Relaxed structures: Fm-3m Au(100) on Fm-3m ScN(100)

5 cells of Au(100) on 4 of ScN(100), with [031] along [011]; the film is strained by −2.0% and −2.0% in the plane and +3.1% along its normal. The learned potential PET-MAD placed the film on the substrate, for up to three pairs of terminations. DFT then relaxed up to 6 Å on each side of the interface, with the rest of the substrate held and the rest of the film rigid, and the same atoms of each slab alone.

The interface (Au30N40Sc40), relaxed in r2SCAN+rVV10:
110
Lattice="6.3688 0 0 0 6.3688 0 0 0 48" pbc="T T F"
Sc 1.592 1.591 7.345
Sc 4.777 1.591 7.345
N 0 3.183 7.317
N 3.185 3.183 7.317
Sc 1.592 4.775 7.345
Sc 4.777 4.775 7.345
N 0 6.367 7.317
N 3.185 6.367 7.317
Sc 0.003 0 9.518
Sc 3.187 0 9.518
N 1.591 1.591 9.502
N 4.775 1.591 9.502
Sc 0.003 3.185 9.518
Sc 3.187 3.185 9.518
N 1.591 4.775 9.502
N 4.775 4.775 9.502
N 0 0 11.737
N 3.184 0 11.737
Sc 1.592 1.592 11.737
Sc 4.777 1.592 11.737
N 0 3.184 11.737
N 3.184 3.184 11.737
Sc 1.592 4.777 11.737
Sc 4.777 4.777 11.737
Sc 0 0 13.989
Sc 3.184 0 13.989
N 1.592 1.592 13.989
N 4.777 1.592 13.989
Sc 0 3.184 13.989
Sc 3.184 3.184 13.989
N 1.592 4.777 13.989
N 4.777 4.777 13.989
N 0 0 16.241
N 3.184 0 16.241
Sc 1.592 1.592 16.241
Sc 4.777 1.592 16.241
N 0 3.184 16.241
N 3.184 3.184 16.241
Sc 1.592 4.777 16.241
Sc 4.777 4.777 16.241
Sc 0 0 18.492
Sc 3.184 0 18.492
N 1.592 1.592 18.492
N 4.777 1.592 18.492
Sc 0 3.184 18.492
Sc 3.184 3.184 18.492
N 1.592 4.777 18.492
N 4.777 4.777 18.492
N 0 0 20.744
N 3.184 0 20.744
Sc 1.592 1.592 20.744
Sc 4.777 1.592 20.744
N 0 3.184 20.744
N 3.184 3.184 20.744
Sc 1.592 4.777 20.744
Sc 4.777 4.777 20.744
Sc 0 0.001 22.983
Sc 3.186 0 22.983
N 1.592 1.593 22.977
N 4.776 1.591 22.987
Sc 3.184 3.183 22.983
Sc 6.367 3.184 22.983
N 1.592 4.776 22.975
N 4.777 4.776 22.977
N 3.193 0.001 25.23
N 6.367 0.009 25.23
Sc 1.59 1.592 25.222
Sc 4.776 1.59 25.227
N 3.187 3.175 25.231
N 6.359 3.181 25.23
Sc 1.593 4.778 25.213
Sc 4.778 4.776 25.223
Sc 0.042 0.013 27.449
N 1.587 1.598 27.388
Sc 3.142 3.169 27.444
Sc 6.355 3.226 27.444
N 1.595 4.779 27.35
N 4.785 4.775 27.389
Sc 3.198 6.326 27.446
N 4.771 1.585 27.454
Au 4.715 1.462 29.779
Au 2.12 0.143 30.141
Au 0.949 2.683 30.116
Au 5.966 5.202 30.093
Au 3.431 4.026 30.171
Au 0.202 0.778 32.153
Au 2.84 2.053 32.172
Au 5.352 3.287 32.158
Au 1.501 4.6 32.222
Au 4.075 5.927 32.172
Au 2.14 0.146 34.282
Au 4.706 1.422 34.315
Au 0.898 2.676 34.283
Au 3.436 3.979 34.276
Au 5.965 5.223 34.288
Au 0.244 0.778 36.396
Au 2.792 2.051 36.396
Au 5.339 3.325 36.396
Au 1.518 4.599 36.396
Au 4.065 5.873 36.396
Au 2.152 0.136 38.531
Au 4.699 1.409 38.531
Au 0.878 2.683 38.531
Au 3.425 3.957 38.531
Au 5.973 5.231 38.531
Au 0.241 0.773 40.653
Au 2.789 2.047 40.653
Au 5.336 3.321 40.653
Au 1.515 4.595 40.653
Au 4.063 5.869 40.653

The strained slab of Fm-3m Au(100) alone (Au30), relaxed in r2SCAN+rVV10:
30
Lattice="6.3688 0 0 0 6.3688 0 0 0 24" pbc="T T F"
Au 2.154 0.134 6.773
Au 4.702 1.408 6.773
Au 0.881 2.682 6.773
Au 3.428 3.955 6.773
Au 5.976 5.229 6.773
Au 0.243 0.77 8.855
Au 2.791 2.044 8.855
Au 5.338 3.318 8.855
Au 1.517 4.592 8.855
Au 4.064 5.865 8.855
Au 2.153 0.132 10.96
Au 4.7 1.406 10.96
Au 0.879 2.68 10.96
Au 3.427 3.954 10.96
Au 5.974 5.228 10.96
Au 0.242 0.768 13.059
Au 2.789 2.041 13.059
Au 5.337 3.315 13.059
Au 1.516 4.589 13.059
Au 4.063 5.863 13.059
Au 2.15 0.126 15.194
Au 4.697 1.4 15.194
Au 0.876 2.673 15.194
Au 3.423 3.947 15.194
Au 5.971 5.221 15.194
Au 0.239 0.764 17.316
Au 2.787 2.037 17.316
Au 5.334 3.311 17.316
Au 1.513 4.585 17.316
Au 4.061 5.859 17.316
